Relaxed point defects in Cr2WO6 (P42/mnm)

Each is one defect in a periodic cell, named by the atoms that it adds and removes. Nearby atoms may have rearranged, and its site needn't be the most stable one. Unless it was free, the lattice is the bulk crystal's, which may come from another functional.

One W vacancy (Cr20O60W9), relaxed in r2SCAN+U:
89
Lattice="4.5872 0 -8.8923 -4.5872 9.1744 0 18.3488 -13.7616 0" pbc="T T T"
O 19.679 -7.752 -8.89
W 13.781 -4.578 -8.889
O 15.193 -3.252 -8.874
O 12.391 -1.367 -8.891
O 7.814 3.232 -8.889
W 4.577 4.588 -8.885
O 16.889 -6.057 -8.798
O 19.263 -10.071 -7.483
O 17.423 -8.296 -7.452
Cr 16.103 -6.841 -7.514
O 12.887 -3.691 -7.46
O 10.055 -0.909 -7.484
O 8.274 0.899 -7.472
O 5.476 3.702 -7.457
O 3.671 5.49 -7.482
Cr 20.669 -11.491 -7.388
O 14.653 -5.518 -7.443
Cr 6.848 -2.264 -7.41
Cr 11.473 -2.301 -7.428
Cr 6.889 2.313 -7.431
O 5.545 -0.91 -7.153
O 3.67 0.967 -7.14
Cr 4.58 -0.006 -6.129
Cr 18.353 -9.187 -5.907
O 15.172 -7.758 -5.9
O 12.367 -5.977 -5.855
O 16.963 -5.966 -5.937
Cr 9.159 -4.574 -5.897
Cr 13.767 -4.591 -5.88
O 10.582 -3.199 -5.874
O 7.81 -1.417 -5.864
O 12.373 -1.418 -5.874
Cr 9.189 0.002 -5.917
O 5.986 1.403 -5.884
O 1.418 5.959 -5.866
O 19.718 -12.342 -5.846
O 3.153 3.219 -5.831
O 17.436 -8.242 -4.471
W 16.044 -6.866 -4.473
W 6.86 -2.27 -4.45
O 5.494 -0.902 -4.494
O 10.106 -0.926 -4.463
O 3.66 0.908 -4.476
O 10.088 -5.509 -4.442
O 14.689 -5.497 -4.417
O 8.243 -3.661 -4.428
O 12.855 -3.685 -4.398
W 11.489 -2.318 -4.442
O 8.261 0.922 -4.449
W 2.302 2.275 -4.415
W 6.878 2.292 -4.448
O 0.912 3.655 -4.421
O 15.195 -7.807 -3.06
O 16.93 -10.545 -3.026
O 12.365 -5.988 -3.006
Cr 9.16 -4.589 -2.975
O 5.976 -3.169 -3.017
O 10.539 -3.17 -3.028
O 7.766 -1.388 -3.017
Cr 4.582 0.003 -3.012
Cr 9.188 -0.015 -2.994
O 1.386 1.378 -2.956
O 5.984 1.392 -3.035
O 3.179 3.172 -2.993
Cr -0.004 4.599 -2.985
O -1.368 7.755 -3.047
Cr 13.759 -4.59 -2.764
O 14.682 -5.552 -1.753
O 12.806 -3.674 -1.741
Cr 11.462 -6.898 -1.462
Cr 6.875 -2.286 -1.464
Cr 11.499 -2.323 -1.481
Cr -2.32 6.903 -1.501
O 14.677 -10.077 -1.41
O 12.874 -8.289 -1.434
O 10.076 -5.484 -1.419
O 8.294 -3.678 -1.407
O 5.462 -0.895 -1.431
O 3.697 0.932 -1.449
Cr 2.246 2.255 -1.378
O 0.926 3.71 -1.44
O -0.914 5.485 -1.408
O 1.461 1.472 -0.093
W 13.771 -9.176 -0.006
O 10.535 -7.818 -0.002
O 5.957 -3.22 -0.001
O 3.156 -1.334 -0.017
W 4.567 -0.007 -0.003
O -1.33 3.165 -0.001
